Relaxed structures: Ga3Al on amorphous Al2O3

The learned potential PET-MAD made the oxide and the electrode by melting and quenching. DFT then relaxed the atoms toward forces of 0.1 eV/Å.

A periodic stack of oxide and electrode (Al75Ga49O87), relaxed in r2SCAN:
211
Lattice="10.5 0 0 0 10.5 0 0 0 27.6255" pbc="T T T"
O 7.736 8.307 0.054
Al 10.077 3.226 0.44
O 2.066 5.808 0.539
O 7.08 5.588 0.686
Al 0.428 6.242 0.688
O 1.372 3.102 1.102
O 4.479 1.58 1.168
O 9.26 1.796 1.243
O 4.263 4.478 1.212
O 10.018 4.832 1.343
O 2.626 9.466 1.349
O 6.874 0.091 1.419
O 6.693 3.108 1.38
Al 5.095 10.277 1.447
Al 10.116 0.252 1.593
Al 7.443 8.886 1.746
Al 7.573 1.648 1.763
O 0.441 7.59 1.901
O 5.665 8.503 1.925
Al 5.023 3.054 1.998
Al 2.955 5.407 1.968
O 1.019 0.916 2.349
Al 7.114 5.777 2.449
Al 1.989 8.238 2.424
O 9.128 9.49 2.392
O 7.952 7.34 2.647
O 3.236 7.05 2.67
Al 2.61 0.249 2.846
Al 1.497 2.75 2.832
Al 9.716 4.582 3.069
Al 9.59 7.801 3.127
O 4.374 10.414 3.11
Al 4.875 7.537 3.18
O 8.002 4.492 3.291
O 2.242 4.538 3.369
O 5.623 5.951 3.378
O 7.584 1.729 3.482
O 2.818 1.885 3.618
O 10.482 3.147 3.711
O 5.445 3.311 3.689
O 10.069 6.097 3.766
O 1.771 9.379 3.803
Al 7.238 3.287 4.397
O 4.838 8.42 4.703
Al 5.06 10.177 4.735
Al 5.01 4.668 4.811
O 9.832 0.454 4.92
Al 8.068 0.826 4.929
O 10.048 8.207 4.866
Al 0.519 9.65 5.09
Al 2.441 4.945 5.19
Al 10.237 2.208 5.263
O 3.855 6.03 5.33
O 6.659 10.455 5.258
Al 2.96 2.047 5.386
Al 10.167 6.517 5.442
O 8.502 2.506 5.566
O 3.606 3.653 5.603
O 6.55 4.396 5.644
O 3.79 0.48 5.781
O 1.317 2.18 5.909
O 1.003 5.497 6.054
Al 4.73 7.377 6.134
O 9.014 5.774 6.519
O 1.322 9.687 6.636
O 6.249 6.886 6.664
Al 7.245 5.515 6.868
Al 3.044 10.011 7.105
O 3.755 8.359 7.229
Al 10.351 5.149 7.687
Al 0.634 9.599 8.372
Ga 9.029 0.563 8.748
Ga 8.934 8.231 8.745
Ga 9.608 3.013 8.799
Al 3.306 7.826 8.946
Ga 0.842 7.009 9.081
Ga 7.063 4.629 9.162
Ga 2.878 0.218 9.476
Ga 3.286 5.143 9.524
Ga 6.691 0.443 9.673
Ga 5.691 2.8 10.082
Al 3.058 2.662 10.243
Ga 5.317 6.667 10.316
Ga 4.823 9.404 10.387
Al 0.6 0.96 10.49
Ga 7.912 6.742 10.553
Ga 0.606 3.588 10.961
Ga 8.51 3.957 11.139
Ga 10.47 8.372 11.238
Al 8.728 0.102 11.52
Ga 1.336 6.05 11.471
Ga 6.86 8.76 12.074
Ga 7.102 2.081 12.319
Ga 3.762 6.209 12.321
Ga 1.89 9.516 12.413
Ga 4.52 2.682 12.63
Ga 9.48 6.24 12.67
Ga 1.865 2.153 12.829
Ga 4.339 8.934 12.851
Al 9.197 8.953 13.664
Ga 8.506 3.922 13.839
Al 1.63 5.734 14.033
Ga 4.665 0.571 14.257
Al 8.674 1.157 14.293
Ga 4.202 4.597 14.309
Ga 0.77 0.429 14.447
Al 5.43 7.097 14.385
Ga 0.422 3.39 14.676
Ga 7.982 6.732 14.71
Ga 0.834 7.991 15.091
Ga 6.938 9.631 15.319
Ga 6.57 4.432 15.431
Ga 3.415 8.307 15.37
Ga 4.272 2.508 15.98
Ga 2.727 0.203 16.129
Ga 6.828 1.728 16.178
Al 2.529 4.686 16.409
Al 9.171 8.353 16.561
Al 0.229 0.735 17.019
Ga 5.484 7.78 17.177
Ga 0.476 3.324 17.315
Ga 7.668 6.159 17.393
Al 0.6 6.609 17.564
Ga 5.157 5.121 17.722
Ga 8.655 2.305 18.066
Al 5.924 10.227 18.081
Ga 3.066 6.359 18.346
Ga 8.499 10.131 18.414
Ga 5.257 2.251 18.538
Ga 2.318 0.42 18.681
Ga 9.497 4.924 18.661
Ga 0.4 9.088 18.712
Al 2.724 2.95 18.788
Ga 3.603 8.835 18.899
Al 6.965 4.123 19.189
O 2.545 3.631 20.468
Al 2.822 5.417 20.663
O 7.102 4.713 20.909
O 3.862 8.401 20.879
Al 8.965 4.181 21.092
O 6.916 9.926 21.231
O 9.543 8.063 21.311
O 8.369 2.405 21.4
O 6.399 7.481 21.48
Al 5.37 9.02 21.513
O 0.105 3.419 21.578
O 1.717 6.641 21.555
Al 7.932 8.469 21.647
O 0.853 1.112 21.846
Al 1.81 2.779 21.844
O 4.222 5.422 21.797
Al 5.962 5.766 21.753
Al 7.312 1.059 21.906
Al 0.024 6.938 22.153
Al 9.814 1.822 22.312
Al 2.913 7.844 22.262
O 9.569 5.439 22.362
O 5.976 1.615 22.771
O 2.963 1.682 22.835
O 8.765 0.423 22.873
O 1.88 9.076 22.98
O 4.727 9.578 23.009
Al 1.816 0.337 23.062
O 1.961 4.247 23.112
Al 0.174 4.315 23.305
O 7.846 8.409 23.448
O 6.399 5.708 23.533
Al 4.517 1.966 23.566
Al 3.441 5.097 23.68
O 3.459 6.965 23.693
O 10.188 2.67 23.838
O 4.665 3.705 23.91
O 0.257 7.219 23.999
Al 6.807 7.27 24.271
Al 8.536 9.88 24.267
Al 6.243 4.213 24.523
O 0.996 0.086 24.65
O 7.605 3.102 24.634
Al 1.087 8.738 24.601
Al 5.329 9.88 24.589
O 10.04 4.833 24.959
O 6.983 10.388 24.963
O 4.542 0.945 25.071
O 5.464 8.13 25.07
Al 9.393 3.158 25.35
Al 9.642 6.491 25.268
O 9.659 8.99 25.326
Al 7.353 1.527 25.468
O 3.363 5.449 25.498
Al 3.86 7.209 25.5
O 9.067 1.168 25.642
O 7.817 6.685 25.615
O 2.494 8.503 25.904
Al 0.255 0.732 26.154
O 5.923 4.558 26.241
O 0.423 2.598 26.508
O 3.63 3.026 26.725
O 6.388 2.041 26.793
Al 4.695 1.503 26.865
Al 4.223 4.864 26.94
O 10.167 7.027 26.93
O 2.014 0.741 26.953
O 8.706 3.638 26.988
O 4.854 6.721 27.048
Al 9.351 8.636 27.023
Al 6.67 6.862 27.127
Al 2.075 2.482 27.242
Al 2.855 9.714 27.217
O 4.569 10.151 27.298
Al 7.032 3.872 27.45
O 10.257 10.063 27.577

A periodic stack of oxide and electrode (Al75Ga49O87), relaxed in r2SCAN:
211
Lattice="10.5 0 0 0 10.5 0 0 0 28.1349" pbc="T T T"
O 1.561 2.084 0.007
Al 8.859 8.759 0.019
Al 3.002 5.985 0.332
O 6.345 3.461 0.361
O 9.106 4.768 0.436
O 6.392 5.949 0.549
Al 0.522 0.593 0.558
Al 5.983 1.759 0.558
O 3.654 4.246 0.642
O 4.205 1.424 0.671
Al 3.723 10.194 0.868
Al 3.008 2.684 1.028
O 1.253 6.048 1.034
O 1.911 9.957 0.955
Al 7.454 4.666 1.151
Al 5.841 7.585 1.234
Al 1.283 7.986 1.186
O 9.99 8.331 1.389
Al 10.285 5.347 1.64
O 4.192 6.768 1.612
O 5.095 9.429 1.685
O 10.346 1.256 2.023
O 6.433 1.337 2.199
O 9.107 6.297 2.565
O 2.534 2.452 2.732
O 6.832 7.784 2.678
O 8.283 9.855 2.672
Al 6.482 10.06 2.718
O 0.415 4.164 2.773
O 7.541 4.161 2.825
O 2.059 7.827 2.81
Al 8.736 8.095 2.913
Al 0.751 2.455 2.986
Al 3.476 6.668 3.25
Al 6.79 2.64 3.432
Al 9.408 0.529 3.51
O 2.887 5.074 3.748
Al 8.237 5.543 3.974
O 8.108 1.689 4.13
O 5.177 2.993 4.167
Al 3.296 3.299 4.223
Al 1.229 8.355 4.247
O 10.367 9.467 4.231
O 0.178 1.576 4.372
Al 0.998 5.007 4.398
O 6.075 9.633 4.355
Al 6.356 7.717 4.521
O 4.42 7.429 4.597
O 8.387 7.545 4.615
O 6.569 5.872 4.674
O 9.686 4.964 4.843
O 1.171 6.74 5.041
O 1.657 3.513 5.179
O 2.377 9.25 5.208
O 3.54 1.803 5.597
Al 0.683 2.21 5.935
O 7.596 3.602 5.877
Al 8.171 1.857 5.966
Al 5.155 2.532 5.986
Al 3.614 8.199 5.983
Al 2.906 0.246 6.115
Al 10.297 9.913 6.1
Al 6.117 10.005 6.088
O 8.78 0.186 6.161
Al 6.527 4.967 6.214
O 6.372 1.265 6.287
O 6.718 8.326 6.359
Al 9.233 4.506 6.514
Al 8.361 7.596 6.457
O 4.365 9.733 6.547
O 1.181 0.577 6.553
O 9.712 2.755 6.664
O 5.094 4.119 6.686
O 10.128 8.21 6.698
O 7.999 5.878 6.871
Al 0.893 6.882 6.866
O 2.607 7.427 7.249
O 0.139 5.367 7.301
Al 3.01 7.579 9.11
Ga 10.371 4.999 9.376
Ga 6.105 1.117 9.466
Ga 8.75 8.505 9.516
Ga 8.755 0.615 9.609
Ga 7.804 5.968 9.629
Ga 3.01 2.241 9.657
Ga 5.321 3.654 9.692
Ga 6.083 8.811 9.675
Ga 3.722 10.165 9.663
Ga 8.133 3.253 9.757
Ga 5.147 6.228 9.817
Ga 0.974 10.113 9.773
Ga 0.408 2.374 9.855
Ga 2.419 5.021 10.07
Al 0.611 7.393 10.249
Al 4.624 1.201 11.774
Al 8.617 9.583 12.091
Al 8.999 2.17 12.237
Al 8.868 6.703 12.159
Ga 5.986 7.159 12.221
Ga 7.106 4.321 12.274
Ga 1.162 2.908 12.604
Ga 0.6 0.3 12.703
Ga 1.294 5.737 12.651
Ga 3.082 9.923 12.894
Ga 3.33 7.346 12.975
Ga 0.426 8.186 13.087
Al 6.071 9.78 13.093
Ga 3.633 3.139 13.249
Ga 6.432 2.089 13.475
Ga 9.622 4.448 13.52
Ga 4.904 5.327 13.865
Ga 8.603 0.465 14.41
Ga 7.523 6.773 14.416
Ga 1.685 0.652 15.259
Ga 1.095 4.842 15.508
Ga 0.33 8.968 15.661
Ga 3.163 9.124 15.673
Ga 5.732 9.539 15.731
Ga 2.715 2.839 15.832
Ga 8.211 8.8 15.862
Al 5.557 2.355 15.966
Ga 8.897 4.475 16.033
Ga 6.375 4.974 16.065
Al 4.532 6.882 16.341
Ga 8.44 1.855 16.57
Al 1.786 7.011 16.596
Ga 0.526 1.354 17.389
Ga 3.114 0.164 18.042
Al 6.378 0.638 18.02
Ga 5.731 8.637 18.218
Ga 1.763 3.73 18.255
Al 9.522 5.617 18.283
Al 9.032 8.496 18.31
Ga 4.188 2.485 18.376
Ga 5.641 4.91 18.537
Ga 3.186 5.72 18.706
Ga 8.81 0.626 19.094
Al 3.302 8.238 19.141
Al 0.792 9.797 19.243
Ga 0.804 7.144 19.258
Al 10.035 3.005 19.383
Al 7.113 6.965 19.465
Ga 6.435 2.483 19.858
Ga 7.926 4.544 19.978
O 0.402 2.584 20.895
O 3.584 8.422 20.969
O 1.042 10.146 21.084
O 6.665 7.319 21.251
Al 10.271 0.982 21.483
O 1.861 4.91 21.677
Al 4.934 7.485 21.714
O 5.805 2.888 21.777
Al 6.183 4.633 21.843
Al 0.68 6.254 21.768
Al 2.198 9.064 21.907
O 4.658 5.664 21.974
O 9.589 7.182 22.157
O 9.11 10.398 22.274
Al 0.758 3.425 22.434
Al 7.866 6.748 22.463
Al 3.312 4.575 22.688
O 1.733 7.498 22.679
Al 9.413 8.823 22.874
O 5.139 8.733 23.005
O 6.844 0.577 23.146
O 10.126 1.966 23.114
O 2.356 3.01 23.1
O 10.487 4.872 23.231
O 7.072 5.392 23.315
Al 5.824 2.063 23.387
O 2.507 9.992 23.422
O 7.871 8.225 23.544
Al 8.499 1.267 23.667
Al 6.652 9.441 23.734
O 4.635 3.575 23.901
O 4.45 1.013 24.155
O 7.364 2.747 24.173
O 3.141 5.545 24.24
O 0.016 9.162 24.184
Al 4.176 9.676 24.196
Al 2.305 7.046 24.281
Al 3.256 2.288 24.409
Al 1.222 10.407 24.618
Al 7.244 4.39 24.796
Al 10.435 5.199 24.917
O 3.35 8.239 25.089
O 8.658 0.398 25.191
O 1.719 1.462 25.23
O 0.793 6.746 25.201
O 5.792 9.486 25.282
Al 4.197 4.688 25.411
O 8.774 4.914 25.579
Al 0.04 8.281 25.731
O 3.244 3.254 25.984
O 5.93 4.574 26.002
O 0.542 4.096 26.246
O 1.332 9.478 26.207
Al 1.643 2.728 26.467
Al 2.857 8.719 26.695
Al 8.461 0.919 26.801
O 9.333 7.848 26.801
O 3.993 5.776 26.939
Al 9.402 4.035 27
Al 5.981 9.648 26.994
O 8.996 2.446 27.235
O 6.722 0.726 27.438
O 4.207 9.628 27.368
Al 5.316 4.808 27.75
O 2.389 7.657 27.941
O 9.54 10.417 27.871
O 6.976 8.612 28.116

A periodic stack of oxide and electrode (Al75Ga49O87), relaxed in r2SCAN:
211
Lattice="10.5 0 0 0 10.5 0 0 0 28.0436" pbc="T T T"
O 0.139 7.318 0.07
O 6.32 10.287 0.104
O 4.373 5.261 0.218
O 7.184 4.106 0.328
Al 6.194 8.598 0.268
O 0.805 1.578 0.625
Al 5.51 3.967 0.594
O 7.895 8.066 0.632
Al 1.016 3.339 0.709
Al 6.051 1.206 0.971
Al 2.812 5.196 1.058
O 4.812 8.255 1.242
O 0.841 9.543 1.181
Al 8.291 3.434 1.455
O 10.043 3.908 1.542
O 7.749 1.696 1.578
O 2.564 3.543 1.671
Al 0.698 7.81 1.833
O 2.001 6.492 1.882
Al 1.094 0.54 2.108
O 5.063 1.282 2.448
O 5.233 3.911 2.366
O 9.608 6.892 2.419
Al 8.036 7.67 2.369
O 6.542 6.746 2.626
Al 3.723 2.651 2.733
Al 8.413 0.543 2.787
O 2.661 0.924 2.794
Al 4.968 7.624 2.822
O 8.092 4.475 2.927
Al 9.782 5.168 2.917
O 10.154 0.74 3.095
O 7.953 9.314 3.093
Al 6.396 5.032 3.184
Al 4.147 0.148 3.451
O 4.028 6.338 3.544
O 1.255 8.089 3.608
Al 2.187 6.475 3.72
O 0.69 5.327 3.938
O 4.774 9.041 3.921
O 8.039 1.224 4.339
O 3.265 3.19 4.38
O 6.176 5.227 4.868
Al 8.067 9.019 4.947
O 4.337 0.846 5.045
Al 9.832 0.999 4.976
O 7.959 7.329 5.009
O 0.327 2.41 5.206
Al 0.682 8.787 5.178
O 9.637 9.711 5.262
Al 4.347 5.832 5.449
O 2.517 6.037 5.418
O 1.643 10.184 5.478
Al 1.883 3.1 5.63
Al 4.379 2.604 5.742
O 9.23 4.894 5.724
Al 0.678 5.708 5.754
Al 7.668 5.78 5.761
Al 5.174 9.028 5.754
O 6.775 9.907 5.823
Al 7.256 1.209 5.935
Al 3.005 0.344 6.245
O 4.906 7.348 6.214
O 0.445 7.402 6.235
O 6.084 2.456 6.307
O 4.412 4.315 6.47
O 8.872 1.72 6.568
Al 9.843 3.398 6.578
O 2.886 2.049 6.664
O 1.015 4.234 6.664
O 4.031 9.641 6.946
O 7.023 5.311 7.338
Al 5.873 3.969 7.444
Ga 3.797 7.951 8.037
Ga 1.21 7.661 8.166
Ga 9.178 1.299 8.785
Ga 7.237 6.3 9.012
Ga 0.222 9.855 8.954
Ga 8.43 8.613 9.109
Ga 9.497 3.762 9.282
Ga 9.949 6.294 9.297
Ga 6.877 0.611 9.559
Ga 5.698 8.437 9.633
Ga 1.8 1.381 9.652
Ga 5.668 3.038 9.717
Ga 4.315 0.507 9.851
Al 5.052 5.643 10.309
Ga 2.309 5.779 10.35
Ga 0.995 3.549 10.887
Ga 7.698 4.41 11.058
Al 3.688 3.433 11.293
Ga 0.956 10.1 11.52
Al 8.891 7.254 11.562
Ga 8.646 10.215 11.603
Ga 1.181 7.58 11.696
Al 6.036 0.039 12.143
Ga 5.021 7.815 12.148
Ga 3.463 9.944 12.41
Al 1.971 1.755 12.744
Ga 7.544 2.375 12.861
Ga 4.48 5.269 13.027
Ga 4.779 2.184 13.248
Ga 7.398 8.402 13.368
Ga 0.211 3.798 13.456
Ga 8.212 5.424 13.451
Ga 9.865 1.307 13.657
Al 1.969 5.884 13.702
Ga 10.243 7.533 13.925
Ga 3.596 8.034 14.439
Ga 5.906 5.551 15.034
Al 4.747 0.073 15.129
Ga 2.934 2.349 15.236
Ga 9.977 9.728 15.163
Ga 2.034 10.069 15.175
Ga 7.437 10.414 15.297
Al 6.359 2.396 15.406
Ga 5.972 8.169 15.543
Al 10.48 5.614 15.661
Ga 10.313 2.895 15.932
Al 8.031 4.5 16.07
Ga 2.61 5.757 16.339
Al 3.283 0.652 17.539
Ga 8.786 6.677 17.51
Ga 3.002 8.481 17.458
Al 8.296 2.141 17.6
Ga 3.244 3.401 17.7
Ga 5.202 5.368 17.697
Al 0.753 9.821 17.785
Ga 8.717 10.053 17.848
Ga 6.886 8.289 17.925
Al 0.893 7.053 18.012
Ga 0.966 2.025 18.104
Ga 5.681 2.521 18.1
Ga 7.555 4.559 18.727
Ga 5.567 10.363 18.678
Al 4.717 7.505 19.024
Al 1.695 4.8 19.23
Al 9.843 3.371 19.46
Ga 9.878 5.969 19.735
O 4.212 7.624 20.811
O 5.668 10.346 20.92
O 2.417 4.951 21.017
O 9.163 2.934 21.094
Al 7.648 3.89 21.084
Al 2.945 6.575 21.516
O 1.414 7.454 21.633
Al 4.533 9.216 21.608
O 1.115 2.22 21.71
O 6.411 2.677 21.683
O 2.895 10.034 21.667
Al 6.646 0.91 21.9
O 0.121 10.348 21.918
O 3.512 2.487 21.962
Al 9.093 6.536 22.001
Al 1.379 9.136 21.986
Al 9.922 1.7 22.138
Al 2.09 3.628 22.11
O 8.344 0.676 22.177
Al 2.421 1.121 22.266
O 7.851 5.245 22.288
O 8.555 8.141 22.335
Al 4.952 3.268 22.5
O 5.12 4.978 22.53
Al 9.121 9.681 22.708
O 3.022 6.645 23.325
O 4.941 8.768 23.26
O 10.162 6.228 23.44
O 5.998 0.761 23.532
Al 6.572 5.15 23.49
Al 1.275 7.038 23.688
O 1.278 8.797 23.739
O 10.055 2.388 23.843
O 2.023 3.816 23.9
O 1.939 0.89 23.959
Al 4.436 7.249 24.224
O 4.756 3.095 24.297
O 7.167 3.642 24.334
O 6.236 6.652 24.379
O 9.525 10.007 24.42
Al 5.37 9.924 24.662
Al 6.159 2.048 24.812
Al 1.239 2.328 24.845
Al 0.802 10.159 24.811
Al 8.76 3.019 24.898
Al 3.448 4.048 25.005
Al 9.823 5.909 25.164
O 7.003 9.328 25.353
O 4.053 5.673 25.509
O 0.988 6.472 25.462
O 4.188 8.638 25.52
O 7.824 1.606 25.576
Al 7.063 7.577 25.599
O 5.05 0.884 25.731
O 9.55 4.318 25.716
Al 8.413 10.443 25.732
O 0.502 1.16 26
O 8.739 7.162 26.01
O 2.776 2.781 26.107
O 1.274 9.28 26.312
Al 3.861 1.528 26.849
Al 2.958 9.056 26.752
Al 4.424 6.518 27.019
O 5.984 7.348 27.004
Al 1.349 6.5 27.153
O 9.354 9.879 27.159
O 2.895 7.356 27.39
Al 0.686 0.108 27.483
O 3.007 0.151 27.489
Al 9.228 8.139 27.503
O 1.559 4.853 27.84
O 5.005 2.365 28.036

A periodic stack of oxide and electrode (Al75Ga49O87), relaxed in r2SCAN:
211
Lattice="10.5 0 0 0 10.5 0 0 0 28.6763" pbc="T T T"
Al 3.819 1.758 0.225
O 4.741 3.289 0.239
Al 2.123 5.998 0.399
O 5.765 8.021 0.383
O 5.171 0.444 0.516
Al 9.356 5.822 0.464
Al 4.515 9.312 0.597
Al 6.4 3.699 0.741
O 8.734 4.123 0.718
Al 9.873 10.143 0.689
Al 6.873 0.51 0.939
O 9.939 1.353 1.018
O 7.26 2.195 1.009
O 0.486 5.56 0.973
O 8.276 6.973 1.005
O 1.222 9.997 1.09
O 2.334 7.59 1.184
Al 1.304 1.327 1.531
Al 6.684 6.945 1.547
O 5.914 5.29 1.58
Al 8.995 2.644 1.799
O 3.131 1.769 2.028
O 2.657 5.01 1.97
O 9.502 9.222 2.117
O 4.072 9.395 2.312
O 0.417 3.026 2.487
Al 0.966 4.723 2.508
Al 4.322 5.216 2.467
O 6.868 10.209 2.572
Al 3.001 8.039 2.742
O 4.306 6.856 3.145
O 6.963 7.641 3.183
Al 8.115 9.043 3.196
O 0.917 0.653 3.307
O 8.208 2.614 3.345
Al 0.33 9.492 3.316
Al 3.767 2.448 3.517
Al 5.251 10.173 3.472
O 4.683 3.999 3.679
O 1.647 8.372 3.816
O 5.209 1.411 3.881
O 0.214 5.282 3.92
Al 0.762 2.204 4.084
Al 5.574 7.439 4.313
Al 6.964 1.971 4.368
O 9.411 9.12 4.447
O 2.322 3.006 4.466
O 5.132 9.024 4.735
O 7.623 0.648 5.257
O 5.947 6.024 5.285
Al 5.265 4.363 5.396
O 2.479 6.166 5.411
O 10.424 1.868 5.545
O 6.62 3.244 5.6
Al 10.325 5.479 5.575
Al 1.701 7.702 5.559
Al 2.461 4.453 5.748
O 0.023 7.191 6.039
O 8.67 5.086 6.054
Al 9.317 8.503 6.102
Al 9.009 0.958 6.182
O 3.964 4.016 6.414
Al 7.327 6.238 6.415
O 7.765 7.855 6.368
O 0.827 4.248 6.496
O 1.908 9.132 6.486
Al 7.774 3.738 6.855
O 9.757 10.021 6.938
Al 0.222 2.709 7.178
O 8.876 2.448 7.278
O 6.771 5.045 7.622
Al 0.974 10.074 7.565
Ga 5.585 9.847 7.658
O 1.247 1.359 7.769
Ga 4.488 1.288 9.204
Al 6.183 5.426 9.307
Al 1.8 1.528 9.546
Ga 4.207 3.785 9.829
Al 5.859 8.114 9.842
Ga 6.804 2.612 9.938
Ga 0.949 9.119 9.95
Ga 3.514 9.474 9.857
Ga 7.344 10.386 9.903
Ga 3.62 6.622 10.027
Ga 8.36 7.401 10.009
Ga 10.196 3.077 10.066
Ga 1.762 4.42 10.092
Ga 0.379 6.657 10.053
Ga 9.775 0.501 10.336
Ga 8.344 4.719 10.471
Ga 4.637 0.465 11.774
Ga 4.871 3.353 12.312
Al 7.154 1.358 12.448
Ga 5.589 7.976 12.549
Al 0.631 8.911 12.534
Ga 0.168 3.879 12.61
Ga 8.405 7.833 12.736
Ga 7.558 4.188 12.869
Ga 2.942 7.02 12.905
Ga 0.943 1.115 13.15
Ga 0.259 6.42 13.338
Ga 2.588 4.312 13.406
Ga 9.006 10.359 13.429
Al 5.307 5.582 13.65
Ga 2.993 9.492 13.66
Al 3.51 1.628 13.935
Ga 5.923 10.126 14.236
Al 9.132 2.528 14.292
Ga 8.197 6.018 14.639
Ga 6.095 2.52 14.805
Al 7.88 8.674 15.583
Al 1.937 0.21 15.935
Ga 9.788 0.239 15.94
Ga 3.096 5.436 15.879
Ga 0.099 5.676 16.03
Ga 2.758 8.071 16.037
Ga 5.797 6.614 16.054
Ga 3.096 2.709 16.235
Ga 0.444 2.997 16.197
Ga 7.855 2.269 16.715
Al 5.353 4.022 16.934
Ga 8.025 5.154 17.047
Al 10.224 8.257 17.046
Ga 6.343 10.445 16.986
Ga 4.877 8.395 17.958
Al 1.708 6.326 18.195
Al 3.077 10.37 18.359
Ga 7.774 8.694 18.539
Ga 0.211 0.135 18.621
Ga 1.565 2.222 18.619
Ga 0.109 4.291 18.617
Ga 4.337 2.087 18.71
Ga 4.52 6.052 18.7
Ga 8.203 0.691 19.095
Ga 8.028 3.251 19.158
Al 7.484 6.243 19.285
Ga 1.461 8.521 19.335
Al 2.818 4.256 19.666
Al 5.603 4.035 19.877
O 8.788 6.106 20.494
Al 9.665 4.576 21.099
O 0.577 8.431 21.219
O 2.42 4.288 21.407
Al 9.773 7.242 21.402
O 10.498 2.993 21.591
O 0.222 5.808 21.953
Al 5.042 5.239 22.204
Al 1.624 2.926 22.252
O 6.528 6.265 22.318
O 8.569 8.162 22.327
O 8.499 0.827 22.355
O 8.441 4.026 22.427
O 2.039 1.295 22.504
Al 9.172 2.372 22.57
Al 1.873 5.607 22.664
O 3.64 6.204 22.804
Al 1.266 8.87 22.764
O 2.917 9.372 23.05
Al 8.793 9.796 23.03
Al 7.363 5.045 23.324
Al 7.084 7.647 23.344
Al 3.262 0.701 23.545
O 5.834 4.203 23.6
O 1.574 4.058 23.727
O 1.594 7.258 23.664
O 0.002 9.734 23.672
Al 3.595 7.806 23.804
O 5.381 8.106 23.847
O 3.794 2.428 24.078
O 7.459 9.362 24.144
O 9.719 2.409 24.259
O 7.878 6.335 24.467
O 4.417 0.048 24.724
Al 5.411 2.878 24.75
Al 5.846 9.547 24.799
O 6.868 1.985 25.146
Al 2.899 3.823 25.072
Al 0.116 3.669 25.205
O 10.359 5.433 25.271
Al 1.145 6.698 25.423
Al 0.174 9.719 25.446
Al 8.552 1.754 25.482
O 2.613 5.605 25.497
O 10.305 7.947 25.623
O 3.279 8.145 25.587
Al 9.004 6.646 25.86
O 1.657 0.008 26.007
O 9.163 0.101 25.982
O 1.579 2.964 25.989
O 4.484 3.78 25.996
Al 3.724 9.895 26.377
O 9.242 3.029 26.533
O 5.563 9.29 26.541
Al 3.398 6.688 26.708
O 7.85 7.9 26.742
O 5.216 6.413 26.796
Al 2.027 1.533 26.907
O 3.729 1.116 27.11
Al 8.695 9.354 27.22
Al 6.159 7.792 27.266
O 9.07 5.687 27.397
Al 4.911 4.61 27.477
O 1.674 7.094 27.463
Al 8.406 4.08 27.593
O 6.687 4.261 27.733
O 10.332 9.146 27.933
O 3.283 9.181 28.029
O 3.452 5.452 28.099
Al 1.6 8.684 28.532
O 1.934 1.909 28.609
O 8.072 10.172 28.636
